Relaxed structures from a DFT study of Na on Al's site in Al2O3 (R-3c)

They can include metastable forms and reference structures, such as a clean host or a free molecule. Learned potentials proposed many of the starting structures, and made any amorphous part.

A periodic cell (Al75NaO114, charge -1, net moment 1 μB), relaxed in DD-r2SCAN (32.2% exact exchange):
190
Lattice="4.7188 10.8976 -4.2966 7.0782 -9.5354 -4.2966 -11.797 -1.3622 -4.2966" pbc="T T T"
O -0.72 -1.467 -11.817
O 1.636 0.114 -11.821
O -0.907 1.365 -11.813
Al 0.006 0.004 -10.977
Al 0.002 -2.724 -10.507
Al -2.355 1.368 -10.503
Al 2.37 1.367 -10.497
O -1.639 -5.337 -9.673
O -3.808 -4.083 -9.67
O 0.912 -4.079 -9.66
O -1.643 -2.829 -9.671
O 3.083 -2.836 -9.667
O -4.023 -1.256 -9.676
O 0.715 -1.252 -9.664
O 5.445 -1.259 -9.673
O -1.454 -0.003 -9.666
O 3.263 -0.032 -9.711
O -4.008 1.241 -9.674
O 0.722 1.249 -9.669
O 5.436 1.243 -9.692
O -1.633 2.833 -9.665
O 3.078 2.84 -9.69
O -3.776 4.106 -9.662
O 0.907 4.087 -9.673
O -1.627 5.344 -9.665
Al -4.714 -5.45 -8.829
Al 0 -5.448 -8.833
Al -2.339 -1.367 -8.819
Al 2.358 -1.359 -8.833
Al 7.078 -1.361 -8.842
Al 0.006 2.726 -8.825
Al -4.715 2.752 -8.846
Al -2.361 6.807 -8.828
Al 4.716 2.723 -8.728
Al -4.715 -8.17 -8.351
Al -2.359 -4.092 -8.359
Al 2.358 -4.087 -8.353
Al 4.708 -0.001 -8.377
Al 9.447 -0.007 -8.367
Al -2.355 4.089 -8.354
Al 2.368 4.088 -8.367
Al -4.715 8.177 -8.351
Al -4.674 -0.003 -8.29
Al 0.011 0.004 -8.346
O 3.945 1.405 -7.618
O 6.259 2.693 -7.632
O 3.981 4.054 -7.631
O -0.914 -9.536 -7.536
O -3.082 -8.281 -7.526
O -5.444 -6.701 -7.516
O -0.723 -6.699 -7.536
O -3.277 -5.45 -7.527
O 1.446 -5.449 -7.527
O -5.441 -4.203 -7.517
O -0.723 -4.194 -7.53
O 3.994 -4.198 -7.516
O -3.082 -2.613 -7.524
O 1.634 -2.618 -7.519
O 6.352 -2.617 -7.518
O -5.623 -1.381 -7.479
O -0.912 -1.365 -7.516
O 3.806 -1.378 -7.529
O 8.525 -1.361 -7.519
O -3.064 -0.115 -7.511
O 1.638 -0.114 -7.516
O 6.362 -0.116 -7.53
O -5.457 1.461 -7.547
O -0.734 1.469 -7.526
O 8.75 1.466 -7.53
O -3.275 2.719 -7.523
O 1.427 2.727 -7.53
O -5.425 3.996 -7.472
O -0.731 3.976 -7.516
O 8.727 3.975 -7.523
O -7.798 5.567 -7.515
O -3.078 5.562 -7.515
O 1.626 5.563 -7.529
O -5.628 6.827 -7.505
O -0.911 6.808 -7.516
O -3.075 8.062 -7.527
Al 7.11 1.401 -6.78
Al -7.079 -6.81 -6.678
Al -2.353 -6.814 -6.682
Al 2.354 -6.814 -6.686
Al -4.713 -2.741 -6.668
Al 0.002 -2.735 -6.678
Al 4.708 -2.73 -6.685
Al 9.44 -2.729 -6.69
Al -7.09 1.366 -6.697
Al -2.352 1.372 -6.673
Al 2.409 1.397 -6.689
Al 0.001 5.443 -6.682
Al 4.723 5.382 -6.686
Al -4.714 5.462 -6.672
Al -2.359 9.543 -6.686
Al 2.35 -9.526 -6.204
Al -4.715 -5.455 -6.206
Al -0.001 -5.466 -6.201
Al 4.716 -5.452 -6.211
Al -7.064 -1.364 -6.181
Al -2.355 -1.37 -6.195
Al 2.352 -1.357 -6.216
Al 7.065 -1.376 -6.225
Al -9.445 2.72 -6.219
Al -4.721 2.742 -6.21
Al 0.014 2.71 -6.2
Al -2.358 6.813 -6.208
Al 2.374 6.802 -6.212
Al 7.059 6.808 -6.201
Na 4.743 2.705 -6.065
O 3.12 -8.058 -5.414
O 0.928 -6.817 -5.395
O 5.636 -6.807 -5.37
O 3.089 -5.554 -5.376
O 7.798 -5.554 -5.361
O -1.659 -5.538 -5.417
O -8.715 -3.973 -5.368
O -3.995 -3.975 -5.373
O 0.719 -3.984 -5.374
O 5.443 -3.986 -5.369
O -6.162 -2.732 -5.359
O -1.448 -2.728 -5.371
O 3.27 -2.73 -5.372
O -8.708 -1.467 -5.376
O -3.993 -1.475 -5.369
O 0.718 -1.488 -5.37
O 5.438 -1.499 -5.36
O -6.352 0.113 -5.376
O -1.653 0.103 -5.365
O 3.088 0.088 -5.366
O 0.844 1.311 -5.375
O -8.522 1.358 -5.382
O -3.813 1.364 -5.384
O -6.356 2.613 -5.379
O -1.64 2.612 -5.371
O -3.989 4.2 -5.361
O 0.697 4.207 -5.366
O 3.266 5.45 -5.372
O -1.453 5.454 -5.367
O 0.725 6.705 -5.372
O 5.438 6.784 -5.374
O 3.077 8.29 -5.369
O 0.913 9.541 -5.373
O 5.799 1.09 -5.327
O 2.868 2.577 -5.323
O 5.532 4.4 -5.322
Al 2.355 4.079 -4.55
Al 4.727 -8.172 -4.543
Al -2.355 -4.095 -4.533
Al 2.353 -4.093 -4.532
Al 4.657 -0.101 -4.468
Al -9.44 0.003 -4.533
Al -4.716 0 -4.532
Al -0.016 -0.021 -4.535
Al -2.358 4.087 -4.533
Al 4.72 8.194 -4.535
Al 2.363 -6.812 -4.078
Al 4.721 -2.763 -4.059
Al -4.717 -2.729 -4.052
Al 0 -2.739 -4.051
Al -7.078 1.364 -4.064
Al -2.362 1.363 -4.055
Al 2.313 1.382 -4.077
Al -0.001 5.447 -4.063
Al 4.747 5.469 -4.074
O 4.012 1.241 -3.257
O 1.65 -5.327 -3.234
O -0.915 -4.087 -3.221
O 3.808 -4.092 -3.22
O -3.083 -2.833 -3.223
O 1.642 -2.827 -3.23
O -5.44 -1.255 -3.231
O -0.724 -1.258 -3.223
O 3.998 -1.284 -3.203
O -3.274 -0.004 -3.232
O 1.443 -0.002 -3.219
O -0.736 1.248 -3.21
O -5.438 1.25 -3.238
O -3.083 2.837 -3.231
O 1.608 2.836 -3.178
O -0.92 4.088 -3.219
O 3.802 4.088 -3.231
O 1.63 5.342 -3.222
Al -2.363 -1.362 -2.389
Al 2.35 -1.365 -2.377
Al -0.011 2.725 -2.375
Al 0.001 0.007 -1.913
O 0.917 -1.343 -1.07
O -1.631 -0.112 -1.078
O 0.717 1.472 -1.065

A periodic cell (Al75NaO114, charge -2), relaxed in DD-r2SCAN (32.2% exact exchange):
190
Lattice="4.7188 10.8976 -4.2966 7.0782 -9.5354 -4.2966 -11.797 -1.3622 -4.2966" pbc="T T T"
O -0.731 -1.474 -11.805
O 1.635 0.111 -11.82
O -0.913 1.366 -11.821
Al 0 0.001 -10.98
Al 0.006 -2.724 -10.502
Al -2.357 1.364 -10.505
Al 2.359 1.362 -10.516
O -1.639 -5.332 -9.662
O 0.911 -4.092 -9.666
O -1.631 -2.83 -9.665
O 3.075 -2.838 -9.678
O 0.724 -1.254 -9.674
O -3.982 -1.248 -9.674
O 5.442 -1.25 -9.676
O -1.444 -0.002 -9.676
O 3.274 -0.001 -9.683
O -3.984 1.256 -9.668
O 0.721 1.251 -9.683
O 5.442 1.254 -9.674
O -1.637 2.842 -9.678
O 3.082 2.836 -9.683
O -3.805 4.087 -9.669
O 0.911 4.086 -9.674
O -1.641 5.343 -9.666
O -3.808 -4.068 -9.65
Al -0.002 -5.456 -8.834
Al -4.726 -5.435 -8.819
Al -2.355 -1.357 -8.825
Al 2.36 -1.357 -8.832
Al 7.07 -1.36 -8.825
Al -4.717 2.72 -8.83
Al 0.004 2.721 -8.832
Al 4.713 2.722 -8.832
Al -2.365 6.816 -8.834
Al -4.714 -8.163 -8.366
Al -2.355 -4.089 -8.355
Al 2.357 -4.086 -8.359
Al 9.436 0.005 -8.355
Al -2.358 4.088 -8.359
Al -4.73 8.172 -8.366
Al -4.729 -0.017 -8.347
Al 0.012 0.008 -8.349
Al 4.705 0.007 -8.349
Al 2.359 4.072 -8.349
O 3.814 -1.396 -7.567
O -0.757 1.48 -7.567
O 4.019 4.001 -7.567
O -0.915 -9.537 -7.523
O -3.081 -8.283 -7.523
O -5.448 -6.701 -7.508
O -0.721 -6.704 -7.524
O 1.447 -5.452 -7.523
O -3.271 -5.442 -7.509
O -5.442 -4.206 -7.513
O -0.717 -4.2 -7.521
O 3.985 -4.196 -7.52
O -3.06 -2.621 -7.512
O 1.632 -2.625 -7.527
O 6.355 -2.609 -7.519
O -5.555 -1.414 -7.522
O -0.908 -1.36 -7.521
O 8.517 -1.339 -7.512
O -3.078 -0.113 -7.519
O 1.644 -0.121 -7.544
O 6.35 -0.106 -7.521
O -5.411 1.485 -7.514
O 4 1.484 -7.545
O 8.713 1.479 -7.521
O -3.267 2.732 -7.52
O 1.433 2.723 -7.545
O 6.175 2.726 -7.527
O -5.443 3.979 -7.522
O -0.73 3.984 -7.527
O 8.715 3.979 -7.523
O -7.794 5.563 -7.513
O -3.086 5.558 -7.523
O 1.635 5.553 -7.521
O -5.63 6.806 -7.508
O -0.919 6.807 -7.521
O -3.086 8.062 -7.524
Al -7.081 -6.809 -6.684
Al -2.359 -6.812 -6.683
Al 2.362 -6.81 -6.684
Al -4.696 -2.739 -6.681
Al 0.004 -2.725 -6.676
Al 4.717 -2.719 -6.685
Al 9.438 -2.697 -6.681
Al -7.069 1.356 -6.695
Al -2.355 1.361 -6.685
Al 7.076 1.366 -6.676
Al -4.72 5.445 -6.684
Al -0.003 5.445 -6.676
Al 4.714 5.445 -6.685
Al -2.361 9.535 -6.683
Al 2.359 1.362 -6.571
Al 2.355 -9.53 -6.205
Al -4.722 -5.455 -6.205
Al -0.001 -5.453 -6.209
Al 4.718 -5.443 -6.211
Al -2.348 -1.359 -6.197
Al 2.364 -1.359 -6.221
Al 7.069 -1.354 -6.197
Al -7.044 -1.347 -6.222
Al -9.469 2.747 -6.222
Al -4.714 2.721 -6.211
Al 0 2.718 -6.221
Al 4.713 2.727 -6.221
Al -2.363 6.813 -6.209
Al 2.356 6.799 -6.197
Al 7.072 6.808 -6.211
O 3.148 0.048 -5.487
O 0.827 1.335 -5.487
O 3.102 2.702 -5.487
O 3.087 -8.062 -5.37
O 0.919 -6.815 -5.381
O 5.626 -6.805 -5.371
O -1.64 -5.56 -5.379
O 3.082 -5.56 -5.372
O -8.718 -3.985 -5.371
O -3.996 -3.985 -5.368
O 0.72 -3.989 -5.371
O 5.438 -3.972 -5.369
O -6.158 -2.727 -5.365
O -1.45 -2.739 -5.378
O 3.269 -2.737 -5.38
O -8.714 -1.477 -5.379
O -3.98 -1.48 -5.353
O 0.716 -1.495 -5.383
O 5.441 -1.472 -5.369
O -1.636 0.11 -5.369
O -8.521 1.365 -5.379
O -3.8 1.362 -5.369
O 5.655 1.368 -5.383
O -6.348 2.616 -5.371
O -1.646 2.624 -5.38
O -3.997 4.196 -5.372
O 0.706 4.214 -5.383
O 5.454 4.2 -5.38
O 3.272 5.448 -5.369
O -1.456 5.457 -5.371
O 0.712 6.711 -5.378
O 5.439 6.696 -5.369
O 3.067 8.272 -5.353
O 0.906 9.538 -5.368
O 7.785 -5.532 -5.321
O -6.325 0.11 -5.321
Al -9.438 0 -4.561
Al 4.725 -8.172 -4.537
Al -2.358 -4.094 -4.528
Al 2.354 -4.086 -4.534
Al -4.704 -0.001 -4.523
Al 0.058 0.026 -4.536
Al 4.667 0.038 -4.536
Al 2.352 4.023 -4.536
Al -2.357 4.09 -4.534
Al 4.709 8.16 -4.523
Al 2.36 -6.813 -4.062
Al -4.724 -2.728 -4.058
Al -0.01 -2.708 -4.051
Al 4.715 -2.708 -4.065
Al -7.073 1.353 -4.069
Al -2.344 1.356 -4.065
Al 0.019 5.449 -4.051
Al 4.705 5.437 -4.065
Na 2.359 1.362 -3.911
O 1.64 -5.348 -3.223
O -0.919 -4.089 -3.222
O 3.808 -4.087 -3.225
O -3.1 -2.851 -3.215
O 1.631 -2.868 -3.218
O -5.438 -1.258 -3.212
O -0.807 -1.294 -3.226
O 3.993 -1.262 -3.223
O 1.302 -0.19 -3.174
O -3.281 0.004 -3.216
O 4.232 1.222 -3.174
O -5.439 1.257 -3.211
O -0.73 1.259 -3.222
O -3.085 2.832 -3.225
O 1.543 3.054 -3.174
O -0.941 4.107 -3.218
O 3.814 4.089 -3.222
O 1.642 5.432 -3.226
Al -2.384 -1.376 -2.384
Al 2.349 -1.368 -2.398
Al 0 2.735 -2.398
Al -0.004 -0.038 -1.925
O -1.643 -0.115 -1.068
O 0.718 1.473 -1.082
O 0.898 -1.39 -1.025

A periodic cell (Al75NaO114, net moment 2 μB), relaxed in r2SCAN:
190
Lattice="4.7594 10.9914 -4.332 7.1392 -9.6175 -4.332 -11.8986 -1.3739 -4.332" pbc="T T T"
O -0.731 -1.483 -11.914
O 1.65 0.112 -11.921
O -0.919 1.372 -11.911
Al 0.004 0.001 -11.076
Al 0.001 -2.749 -10.591
Al -2.384 1.373 -10.591
Al 2.39 1.376 -10.585
O -1.653 -5.387 -9.755
O -3.841 -4.125 -9.751
O -4.021 -1.295 -9.777
O 5.488 -1.271 -9.756
O 3.288 -0.032 -9.786
O 0.728 1.257 -9.75
O 5.479 1.252 -9.769
O 3.105 2.861 -9.762
O 0.915 4.12 -9.755
O 0.917 -4.115 -9.737
O -1.657 -2.857 -9.747
O 3.107 -2.862 -9.747
O 0.72 -1.265 -9.747
O -1.465 -0.004 -9.743
O -4.037 1.252 -9.747
O -1.651 2.855 -9.746
O -3.815 4.138 -9.742
O -1.643 5.387 -9.744
Al -4.76 -5.499 -8.903
Al -0.001 -5.494 -8.904
Al -2.353 -1.379 -8.881
Al 2.375 -1.38 -8.912
Al 7.137 -1.369 -8.922
Al -0.001 2.746 -8.917
Al -4.747 2.77 -8.913
Al -2.381 6.866 -8.904
Al 4.763 2.74 -8.81
Al -4.76 -8.245 -8.415
Al -2.383 -4.129 -8.421
Al 2.376 -4.125 -8.417
Al -4.734 0.006 -8.366
Al 0.001 -0.001 -8.426
Al 4.752 -0.013 -8.449
Al 9.52 -0.002 -8.429
Al -2.377 4.128 -8.424
Al 2.371 4.127 -8.446
Al -4.757 8.243 -8.418
O 3.975 1.413 -7.677
O 6.295 2.72 -7.686
O 3.996 4.08 -7.675
O -0.923 -9.619 -7.597
O -3.109 -8.356 -7.588
O -5.491 -6.761 -7.578
O -0.731 -6.758 -7.595
O -3.305 -5.5 -7.588
O 1.455 -5.498 -7.584
O -5.488 -4.24 -7.579
O -0.732 -4.232 -7.588
O 4.026 -4.236 -7.577
O -3.105 -2.637 -7.581
O 1.647 -2.641 -7.579
O 6.399 -2.641 -7.582
O -0.92 -1.376 -7.576
O 3.833 -1.388 -7.586
O 8.596 -1.377 -7.585
O -3.097 -0.116 -7.575
O 1.64 -0.125 -7.585
O 6.413 -0.125 -7.597
O -5.501 1.487 -7.6
O -0.732 1.483 -7.584
O 8.808 1.48 -7.588
O -3.3 2.748 -7.583
O 1.443 2.747 -7.595
O -0.732 4.014 -7.581
O 8.798 4.01 -7.585
O -7.87 5.611 -7.575
O -3.106 5.611 -7.578
O 1.637 5.611 -7.591
O -5.68 6.88 -7.57
O -0.922 6.871 -7.579
O -3.105 8.132 -7.591
O -5.666 -1.392 -7.537
O -5.474 4.031 -7.533
Al 2.405 1.362 -6.801
Al 7.139 1.408 -6.814
Al -7.141 -6.872 -6.738
Al -2.375 -6.876 -6.745
Al 2.375 -6.874 -6.74
Al -4.75 -2.766 -6.725
Al 0.001 -2.757 -6.736
Al 4.745 -2.758 -6.74
Al 9.518 -2.749 -6.739
Al -7.14 1.384 -6.74
Al -2.377 1.383 -6.733
Al 4.76 5.445 -6.739
Al -4.755 5.509 -6.727
Al -0.002 5.505 -6.743
Al -2.38 9.623 -6.747
Al 2.368 -9.609 -6.253
Al -4.759 -5.5 -6.257
Al 0 -5.51 -6.251
Al 4.753 -5.501 -6.256
Al 2.378 -1.377 -6.261
Al 7.121 -1.397 -6.282
Al -4.76 2.767 -6.255
Al -0.005 2.767 -6.274
Al -2.383 6.871 -6.26
Al 2.388 6.868 -6.262
Al 7.125 6.866 -6.253
Al -7.117 -1.382 -6.236
Al -2.375 -1.38 -6.242
Al -9.53 2.738 -6.245
Na 4.763 2.709 -6.084
O 3.138 -8.127 -5.456
O -1.669 -5.59 -5.451
O 0.924 -6.873 -5.427
O 5.683 -6.871 -5.417
O 3.11 -5.605 -5.418
O 7.863 -5.606 -5.406
O -8.789 -4.007 -5.416
O -4.029 -4.011 -5.418
O 0.724 -4.012 -5.416
O 5.486 -4.024 -5.412
O -6.213 -2.757 -5.405
O 3.297 -2.753 -5.413
O -1.456 -2.747 -5.412
O -8.782 -1.477 -5.431
O -4.023 -1.486 -5.411
O 0.729 -1.484 -5.413
O 5.487 -1.523 -5.41
O -6.408 0.115 -5.423
O -1.647 0.112 -5.414
O 3.114 0.114 -5.416
O 5.872 1.106 -5.371
O -8.595 1.367 -5.426
O -3.839 1.375 -5.427
O 0.89 1.368 -5.439
O -6.415 2.637 -5.423
O -1.651 2.638 -5.418
O 2.81 2.616 -5.384
O -4.026 4.236 -5.403
O 0.7 4.249 -5.41
O 5.571 4.433 -5.359
O -1.468 5.5 -5.412
O 3.288 5.497 -5.413
O 0.728 6.763 -5.417
O 5.482 6.83 -5.42
O 3.102 8.362 -5.413
O 0.92 9.623 -5.42
Al 4.759 -8.243 -4.579
Al -2.378 -4.125 -4.572
Al 2.374 -4.129 -4.571
Al -9.52 -0.001 -4.571
Al -4.756 0 -4.571
Al -0.014 -0.025 -4.554
Al -2.383 4.122 -4.571
Al 4.756 8.264 -4.573
Al 4.741 -0.082 -4.54
Al 2.338 4.178 -4.546
Al 2.381 -6.874 -4.103
Al 0 -2.763 -4.081
Al 4.76 -2.78 -4.088
Al -4.758 -2.749 -4.084
Al -7.138 1.374 -4.089
Al -2.382 1.378 -4.087
Al 2.362 1.361 -4.054
Al -0.024 5.503 -4.093
Al 4.789 5.521 -4.093
O 1.656 -5.377 -3.255
O 1.655 -2.853 -3.255
O -5.487 -1.263 -3.258
O -3.298 -0.002 -3.261
O -5.486 1.262 -3.262
O 4.054 1.275 -3.298
O -3.109 2.861 -3.256
O 3.826 4.111 -3.275
O -0.925 -4.125 -3.246
O 3.837 -4.126 -3.246
O -3.109 -2.857 -3.25
O -0.728 -1.267 -3.246
O 4.035 -1.275 -3.244
O 1.456 -0.005 -3.247
O -0.729 1.259 -3.248
O 1.63 2.854 -3.21
O -0.928 4.122 -3.247
O 1.632 5.388 -3.244
Al -2.385 -1.372 -2.409
Al 2.38 -1.383 -2.398
Al -0.016 2.75 -2.394
Al -0.003 0.003 -1.913
O 0.927 -1.359 -1.08
O -1.649 -0.111 -1.086
O 0.726 1.483 -1.079

A periodic cell (Al75NaO114, charge -2), relaxed in r2SCAN:
190
Lattice="4.7594 10.9914 -4.332 7.1392 -9.6175 -4.332 -11.8986 -1.3739 -4.332" pbc="T T T"
O -0.737 -1.486 -11.902
O 1.649 0.112 -11.917
O -0.921 1.377 -11.918
Al 0 0.001 -11.072
Al 0.006 -2.747 -10.586
Al -2.377 1.375 -10.59
Al 2.379 1.374 -10.601
O 3.102 -2.863 -9.757
O -4.017 -1.259 -9.753
O 0.73 -1.265 -9.754
O 5.489 -1.26 -9.755
O -1.457 -0.002 -9.755
O 3.302 -0.001 -9.763
O 0.727 1.262 -9.763
O 5.489 1.265 -9.754
O -1.651 2.866 -9.757
O 3.108 2.86 -9.763
O 0.919 4.121 -9.754
O -1.653 -5.378 -9.741
O -3.84 -4.103 -9.729
O 0.919 -4.127 -9.746
O -1.645 -2.855 -9.745
O -4.019 1.267 -9.748
O -3.838 4.122 -9.749
O -1.655 5.389 -9.746
Al -4.767 -5.481 -8.894
Al -0.002 -5.503 -8.908
Al -2.375 -1.369 -8.899
Al 2.38 -1.369 -8.907
Al 7.131 -1.372 -8.899
Al -4.758 2.743 -8.905
Al 0.004 2.744 -8.906
Al 4.754 2.746 -8.906
Al -2.385 6.875 -8.908
Al -4.755 -8.233 -8.433
Al -2.375 -4.124 -8.421
Al 2.377 -4.122 -8.426
Al -4.77 -0.018 -8.414
Al 0.012 0.007 -8.415
Al 4.746 0.007 -8.415
Al 9.517 0.006 -8.421
Al -2.379 4.123 -8.426
Al 2.379 4.107 -8.415
Al -4.772 8.243 -8.433
O -0.923 -9.62 -7.585
O -3.107 -8.354 -7.585
O -5.495 -6.759 -7.569
O -0.727 -6.762 -7.586
O -3.299 -5.489 -7.57
O 1.46 -5.499 -7.584
O -5.489 -4.242 -7.575
O -0.723 -4.236 -7.583
O 4.02 -4.232 -7.582
O -3.086 -2.643 -7.573
O 1.647 -2.647 -7.589
O 6.41 -2.632 -7.581
O -5.602 -1.426 -7.583
O -0.916 -1.372 -7.583
O 3.847 -1.407 -7.63
O 8.591 -1.35 -7.573
O -3.105 -0.114 -7.581
O 1.658 -0.122 -7.606
O 6.405 -0.107 -7.583
O -5.457 1.498 -7.576
O -0.763 1.493 -7.63
O 4.035 1.497 -7.606
O 8.789 1.492 -7.583
O 1.445 2.746 -7.606
O 6.228 2.75 -7.589
O -3.296 2.756 -7.582
O -5.49 4.013 -7.584
O -0.737 4.018 -7.589
O 4.054 4.035 -7.63
O 8.791 4.014 -7.585
O -7.861 5.611 -7.575
O -3.113 5.606 -7.584
O 1.649 5.601 -7.583
O -5.679 6.864 -7.569
O -0.928 6.865 -7.583
O -3.113 8.131 -7.586
Al -7.13 1.367 -6.753
Al -7.142 -6.867 -6.741
Al -2.38 -6.871 -6.74
Al 2.383 -6.869 -6.741
Al -4.736 -2.763 -6.738
Al 0.005 -2.749 -6.733
Al 4.758 -2.743 -6.742
Al 9.519 -2.72 -6.738
Al -2.375 1.372 -6.742
Al 7.137 1.378 -6.733
Al -4.761 5.492 -6.741
Al -0.004 5.491 -6.733
Al 4.755 5.492 -6.742
Al -2.381 9.617 -6.74
Al 2.379 1.374 -6.625
Al 2.375 -9.612 -6.254
Al -4.763 -5.502 -6.254
Al -0.001 -5.5 -6.258
Al 4.759 -5.489 -6.26
Al -7.104 -1.358 -6.271
Al 2.385 -1.37 -6.27
Al -4.755 2.744 -6.26
Al 0 2.741 -6.27
Al -9.551 2.77 -6.271
Al 4.753 2.751 -6.27
Al -2.383 6.871 -6.258
Al 7.133 6.866 -6.26
Al -2.368 -1.371 -6.245
Al 7.13 -1.365 -6.245
Al 2.376 6.857 -6.245
O 3.173 0.05 -5.531
O 0.835 1.348 -5.531
O 3.129 2.724 -5.531
O 3.114 -8.132 -5.414
O 0.927 -6.874 -5.425
O 5.675 -6.864 -5.415
O -1.654 -5.608 -5.423
O 3.109 -5.608 -5.417
O 7.852 -5.58 -5.364
O -8.793 -4.019 -5.415
O -4.03 -4.019 -5.413
O 0.726 -4.023 -5.416
O 5.485 -4.006 -5.413
O -6.211 -2.75 -5.409
O -1.462 -2.763 -5.421
O 3.297 -2.761 -5.425
O -8.79 -1.49 -5.424
O -4.014 -1.493 -5.397
O 0.722 -1.508 -5.427
O 5.487 -1.484 -5.413
O -6.379 0.111 -5.364
O -1.65 0.111 -5.413
O -8.595 1.376 -5.424
O -3.833 1.374 -5.413
O 5.703 1.379 -5.427
O -6.403 2.638 -5.415
O -1.66 2.646 -5.425
O -4.032 4.233 -5.417
O 0.712 4.249 -5.427
O 5.501 4.236 -5.425
O -1.468 5.504 -5.416
O 3.3 5.494 -5.413
O 0.718 6.769 -5.421
O 5.485 6.753 -5.413
O 3.093 8.343 -5.397
O 0.914 9.621 -5.413
Al 4.766 -8.242 -4.576
Al -2.378 -4.129 -4.567
Al 2.374 -4.122 -4.573
Al -9.519 0 -4.601
Al -4.744 -0.001 -4.562
Al 0.06 0.027 -4.576
Al 4.705 0.038 -4.576
Al -2.377 4.125 -4.573
Al 2.373 4.056 -4.576
Al 4.75 8.23 -4.562
Al 2.38 -6.872 -4.094
Al -4.765 -2.752 -4.089
Al -0.011 -2.731 -4.082
Al 4.756 -2.731 -4.096
Al -7.133 1.364 -4.101
Al -2.364 1.368 -4.096
Al 0.019 5.496 -4.082
Al 4.746 5.484 -4.096
Na 2.379 1.374 -3.938
O 3.84 -4.122 -3.252
O -0.815 -1.306 -3.251
O -3.111 2.856 -3.252
O 1.655 5.479 -3.252
O 1.654 -5.394 -3.25
O -0.927 -4.125 -3.249
O -3.127 -2.877 -3.241
O 1.645 -2.893 -3.244
O -5.484 -1.269 -3.238
O 4.026 -1.272 -3.25
O 1.311 -0.192 -3.2
O -3.309 0.004 -3.242
O 4.269 1.232 -3.2
O -5.486 1.268 -3.237
O -0.736 1.27 -3.25
O 1.557 3.081 -3.2
O -0.949 4.143 -3.244
O 3.847 4.123 -3.25
Al -2.405 -1.388 -2.406
Al 2.369 -1.379 -2.421
Al 0 2.759 -2.421
Al -0.004 -0.039 -1.939
O -1.657 -0.116 -1.077
O 0.725 1.486 -1.092
O 0.905 -1.402 -1.032
